Relaxed structures: P6/mmm MgB2(0001) on Pmmn Cu3Al(100)

6 cells of MgB2(0001) on 2 of Cu3Al(100), with [1-100] along [010]; the film is strained by −2.2% and −4.1% in the plane and +0.4% along its normal. The learned potential PET-MAD placed the film on the substrate, for up to three pairs of terminations. DFT then relaxed up to 6 Å on each side of the interface, with the rest of the substrate held and the rest of the film rigid, and the same atoms of each slab alone.

The interface (12 Al, 48 B, 36 Cu and 24 Mg atoms), relaxed in r2SCAN+rVV10:
120
Lattice="0 5.0961 0 -8.9964 0 0 0 0 38.4" pbc="T T F"
Al -5.239 2.546 7.004
Al -0.741 2.546 7.004
Cu -7.488 1.272 7.096
Cu -2.99 1.272 7.096
Cu -7.492 3.82 7.097
Cu -2.994 3.82 7.097
Cu -5.243 5.094 7.096
Cu -0.745 5.094 7.096
Al -8.262 0 9.16
Al -3.764 0 9.16
Cu -6.018 1.283 9.17
Cu -1.52 1.283 9.17
Cu -8.276 2.546 9.174
Cu -3.778 2.546 9.174
Cu -6.02 3.812 9.168
Cu -1.522 3.812 9.168
Cu -7.493 1.27 11.24
Cu -2.995 1.27 11.24
Al -5.253 2.549 11.242
Al -0.755 2.549 11.242
Cu -7.493 3.824 11.24
Cu -2.994 3.824 11.24
Cu -5.249 5.095 11.237
Cu -0.75 5.095 11.237
Al -3.768 0.001 13.333
Cu -6.033 1.267 13.311
Cu -1.535 1.27 13.318
Cu -8.255 2.545 13.313
Cu -3.765 2.545 13.314
Cu -6.032 3.81 13.309
Cu -1.533 3.805 13.314
Al -8.28 5.092 13.33
Cu -7.49 1.263 15.405
Cu -2.983 1.27 15.425
Al -5.237 2.528 15.369
Al -0.737 2.529 15.377
Cu -7.481 3.815 15.402
Cu -2.982 3.816 15.412
Cu -5.262 5.072 15.385
Cu -0.767 5.08 15.413
Cu -6.046 1.269 17.447
Al -3.858 5.074 17.441
Cu -1.547 1.231 17.483
Cu -8.301 2.525 17.482
Cu -3.768 2.549 17.489
Cu -6.041 3.783 17.462
Cu -1.546 3.775 17.456
Al -8.222 5.058 17.453
B -3.022 0.653 19.316
B -0.089 0.654 19.312
B -7.543 1.452 19.262
B -4.563 1.454 19.252
B -7.52 3.202 19.318
B -4.588 3.202 19.311
B -3.033 3.991 19.263
B -0.077 3.985 19.257
B -6.053 0.606 19.407
B -1.557 3.152 19.426
B -1.555 1.46 19.523
B -6.055 4.012 19.518
Mg -6.054 2.307 21.103
Mg -3.075 2.323 21.095
Mg -0.038 2.323 21.097
Mg -7.564 4.87 21.096
Mg -4.544 4.87 21.094
Mg -1.556 4.853 21.115
B -6.054 0.638 22.841
B -3.058 0.641 22.836
B -0.054 0.643 22.836
B -7.554 1.441 22.836
B -4.554 1.442 22.833
B -1.556 1.443 22.839
B -7.555 3.19 22.839
B -4.554 3.191 22.836
B -1.556 3.187 22.841
B -6.054 3.993 22.841
B -3.057 3.99 22.836
B -0.054 3.99 22.835
Mg -6.054 2.314 24.607
Mg -3.056 2.314 24.607
Mg -0.057 2.314 24.607
Mg -7.554 4.862 24.607
Mg -4.555 4.862 24.607
Mg -1.556 4.862 24.607
B -6.054 0.617 26.361
B -3.056 0.617 26.361
B -0.057 0.617 26.361
B -7.554 1.462 26.36
B -4.555 1.462 26.36
B -1.556 1.462 26.36
B -7.554 3.165 26.361
B -4.555 3.165 26.361
B -1.556 3.165 26.361
B -6.054 4.01 26.36
B -3.055 4.01 26.36
B -0.057 4.01 26.36
Mg -6.054 2.316 28.071
Mg -3.055 2.316 28.071
Mg -0.056 2.316 28.071
Mg -7.553 4.864 28.071
Mg -4.554 4.864 28.071
Mg -1.556 4.864 28.071
B -6.052 0.617 29.818
B -3.053 0.617 29.818
B -0.055 0.617 29.818
B -7.553 1.461 29.819
B -4.554 1.461 29.819
B -1.555 1.461 29.819
B -7.552 3.165 29.818
B -4.553 3.165 29.818
B -1.554 3.165 29.818
B -6.053 4.009 29.819
B -3.054 4.009 29.819
B -0.056 4.009 29.819
Mg -6.053 2.314 31.524
Mg -3.054 2.314 31.524
Mg -0.055 2.314 31.524
Mg -7.552 4.862 31.524
Mg -4.553 4.862 31.524
Mg -1.555 4.862 31.524

The strained slab of P6/mmm MgB2(0001) alone (48 B and 24 Mg atoms), relaxed in r2SCAN+rVV10:
72
Lattice="0 5.0961 0 -8.9964 0 0 0 0 25.6" pbc="T T F"
B -6.03 0.598 6.804
B -3.088 0.6 6.805
B -0.059 0.559 6.814
B -7.586 1.444 6.804
B -1.531 1.441 6.805
B -4.56 1.482 6.814
B -7.531 3.121 6.809
B -1.586 3.119 6.811
B -4.557 3.162 6.8
B -6.084 4.016 6.809
B -3.032 4.018 6.811
B -0.062 3.976 6.8
Mg -6.059 2.297 8.545
Mg -3.06 2.298 8.547
Mg -0.06 2.289 8.55
Mg -7.557 4.841 8.545
Mg -4.559 4.848 8.549
Mg -1.559 4.84 8.547
B -6.058 0.626 10.337
B -3.059 0.624 10.338
B -0.061 0.624 10.338
B -7.558 1.416 10.338
B -4.558 1.418 10.338
B -1.56 1.417 10.338
B -7.557 3.172 10.337
B -4.559 3.173 10.338
B -1.559 3.173 10.339
B -6.059 3.966 10.337
B -3.06 3.965 10.339
B -0.06 3.964 10.338
Mg -6.058 2.295 12.111
Mg -3.059 2.295 12.111
Mg -0.06 2.295 12.111
Mg -7.557 4.843 12.111
Mg -4.559 4.843 12.111
Mg -1.56 4.843 12.111
B -6.058 0.598 13.864
B -3.059 0.598 13.864
B -0.06 0.598 13.864
B -7.557 1.443 13.864
B -4.558 1.443 13.864
B -1.56 1.443 13.864
B -7.557 3.146 13.864
B -4.559 3.146 13.864
B -1.56 3.146 13.864
B -6.058 3.99 13.864
B -3.059 3.99 13.864
B -0.06 3.99 13.864
Mg -6.057 2.297 15.575
Mg -3.058 2.297 15.575
Mg -0.06 2.297 15.575
Mg -7.557 4.845 15.575
Mg -4.558 4.845 15.575
Mg -1.559 4.845 15.575
B -6.056 0.598 17.322
B -3.057 0.598 17.322
B -0.058 0.598 17.322
B -7.556 1.442 17.322
B -4.557 1.442 17.322
B -1.559 1.442 17.322
B -7.555 3.146 17.322
B -4.556 3.146 17.322
B -1.558 3.146 17.322
B -6.057 3.99 17.322
B -3.058 3.99 17.322
B -0.059 3.99 17.322
Mg -6.056 2.295 19.028
Mg -3.058 2.295 19.028
Mg -0.059 2.295 19.028
Mg -7.556 4.843 19.028
Mg -4.557 4.843 19.028
Mg -1.558 4.843 19.028

The interface (12 Al, 48 B, 36 Cu and 24 Mg atoms), relaxed in r2SCAN+rVV10:
120
Lattice="0 5.0961 0 -8.9964 0 0 0 0 38.4" pbc="T T F"
Cu -7.488 1.272 6.847
Cu -2.99 1.272 6.847
Al -5.239 2.546 6.755
Al -0.741 2.546 6.755
Cu -7.492 3.82 6.848
Cu -2.994 3.82 6.848
Cu -5.243 5.094 6.847
Cu -0.745 5.094 6.847
Al -8.262 0 8.912
Al -3.764 0 8.912
Cu -6.018 1.283 8.921
Cu -1.52 1.283 8.921
Cu -8.276 2.546 8.925
Cu -3.778 2.546 8.925
Cu -6.02 3.812 8.919
Cu -1.522 3.812 8.919
Cu -7.493 1.27 10.991
Cu -2.995 1.27 10.991
Al -5.253 2.549 10.993
Al -0.755 2.549 10.993
Cu -7.493 3.824 10.991
Cu -2.994 3.824 10.991
Cu -5.249 5.095 10.988
Cu -0.75 5.095 10.988
Al -3.763 0.004 13.076
Cu -6.022 1.283 13.077
Cu -1.527 1.278 13.074
Cu -8.258 2.55 13.067
Cu -3.76 2.543 13.066
Cu -6.025 3.816 13.074
Cu -1.524 3.811 13.076
Al -8.26 5.09 13.075
Cu -0.753 0 15.135
Cu -7.492 1.273 15.137
Cu -2.992 3.816 15.135
Cu -5.253 5.094 15.135
Cu -2.969 1.281 15.182
Al -0.718 2.528 15.169
Al -5.215 2.566 15.171
Cu -7.466 3.807 15.181
Cu -6.034 1.294 17.139
Cu -1.537 3.809 17.136
Al -8.283 5.093 17.182
Al -3.794 5.076 17.181
Cu -1.542 1.274 17.364
Cu -8.274 2.532 17.358
Cu -3.763 2.538 17.361
Cu -6.042 3.82 17.364
Mg -6.073 1.201 19.621
Mg -3.057 1.229 19.645
Mg -0.081 1.231 19.641
Mg -7.555 3.74 19.642
Mg -4.579 3.737 19.637
Mg -1.575 3.752 19.619
B -7.569 0.332 21.329
B -4.57 0.333 21.327
B -1.571 0.335 21.332
B -7.568 2.08 21.341
B -4.571 2.08 21.341
B -1.572 2.085 21.347
B -6.069 2.878 21.345
B -3.071 2.884 21.343
B -0.072 2.884 21.342
B -6.07 4.627 21.332
B -3.071 4.632 21.329
B -0.071 4.631 21.327
Mg -6.07 1.207 23.12
Mg -3.07 1.208 23.118
Mg -0.072 1.208 23.118
Mg -7.568 3.756 23.118
Mg -4.57 3.756 23.118
Mg -1.572 3.756 23.12
B -7.569 0.356 24.863
B -4.57 0.356 24.863
B -1.571 0.356 24.863
B -7.569 2.059 24.863
B -4.57 2.059 24.863
B -1.571 2.059 24.863
B -6.069 2.904 24.863
B -3.071 2.904 24.863
B -0.072 2.904 24.863
B -6.069 4.607 24.863
B -3.071 4.607 24.863
B -0.072 4.607 24.863
Mg -6.069 1.208 26.616
Mg -3.071 1.208 26.616
Mg -0.072 1.208 26.616
Mg -7.569 3.756 26.616
Mg -4.57 3.756 26.616
Mg -1.571 3.756 26.616
B -7.568 0.355 28.337
B -4.569 0.355 28.337
B -1.57 0.355 28.337
B -7.567 2.058 28.338
B -4.568 2.058 28.338
B -1.569 2.058 28.338
B -6.068 2.903 28.337
B -3.069 2.903 28.337
B -0.071 2.903 28.337
B -6.068 4.606 28.338
B -3.069 4.606 28.338
B -0.07 4.606 28.338
Mg -6.069 1.213 30.101
Mg -3.071 1.213 30.101
Mg -0.072 1.213 30.101
Mg -7.569 3.761 30.101
Mg -4.57 3.761 30.101
Mg -1.571 3.761 30.101
B -7.563 0.356 31.803
B -4.564 0.356 31.803
B -1.566 0.356 31.803
B -7.565 2.076 31.801
B -4.566 2.076 31.801
B -1.567 2.076 31.801
B -6.064 2.904 31.803
B -3.065 2.904 31.803
B -0.066 2.904 31.803
B -6.066 4.625 31.801
B -3.067 4.625 31.801
B -0.068 4.625 31.801

The strained slab of P6/mmm MgB2(0001) alone (48 B and 24 Mg atoms), relaxed in r2SCAN+rVV10:
72
Lattice="0 5.0961 0 -8.9964 0 0 0 0 25.6" pbc="T T F"
Mg -6.072 1.202 6.616
Mg -3.073 1.202 6.616
Mg -0.074 1.203 6.616
Mg -7.571 3.751 6.616
Mg -4.572 3.751 6.616
Mg -1.574 3.751 6.616
B -7.571 0.323 8.378
B -4.573 0.322 8.378
B -1.574 0.323 8.378
B -7.571 2.082 8.378
B -4.572 2.082 8.378
B -1.573 2.083 8.378
B -6.072 2.871 8.378
B -3.073 2.871 8.378
B -0.074 2.871 8.378
B -6.072 4.631 8.378
B -3.073 4.631 8.378
B -0.074 4.631 8.378
Mg -6.072 1.202 10.16
Mg -3.073 1.203 10.16
Mg -0.074 1.203 10.16
Mg -7.571 3.751 10.16
Mg -4.572 3.751 10.16
Mg -1.574 3.751 10.16
B -7.571 0.351 11.912
B -4.572 0.351 11.912
B -1.574 0.351 11.912
B -7.571 2.054 11.912
B -4.573 2.054 11.912
B -1.574 2.054 11.912
B -6.072 2.899 11.912
B -3.073 2.899 11.912
B -0.074 2.899 11.912
B -6.072 4.602 11.912
B -3.073 4.602 11.912
B -0.074 4.602 11.912
Mg -6.072 1.203 13.666
Mg -3.073 1.203 13.666
Mg -0.074 1.203 13.666
Mg -7.571 3.751 13.666
Mg -4.573 3.751 13.666
Mg -1.574 3.751 13.666
B -7.57 0.35 15.387
B -4.571 0.35 15.387
B -1.573 0.35 15.387
B -7.57 2.053 15.388
B -4.571 2.053 15.388
B -1.572 2.053 15.388
B -6.071 2.898 15.387
B -3.072 2.898 15.387
B -0.073 2.898 15.387
B -6.07 4.601 15.388
B -3.071 4.601 15.388
B -0.073 4.601 15.388
Mg -6.072 1.208 17.15
Mg -3.073 1.208 17.15
Mg -0.074 1.208 17.15
Mg -7.571 3.756 17.15
Mg -4.573 3.756 17.15
Mg -1.574 3.756 17.15
B -7.566 0.35 18.853
B -4.567 0.35 18.853
B -1.568 0.35 18.853
B -7.567 2.071 18.85
B -4.569 2.071 18.85
B -1.57 2.071 18.85
B -6.066 2.899 18.853
B -3.068 2.899 18.853
B -0.069 2.899 18.853
B -6.068 4.619 18.85
B -3.069 4.619 18.85
B -0.07 4.619 18.85
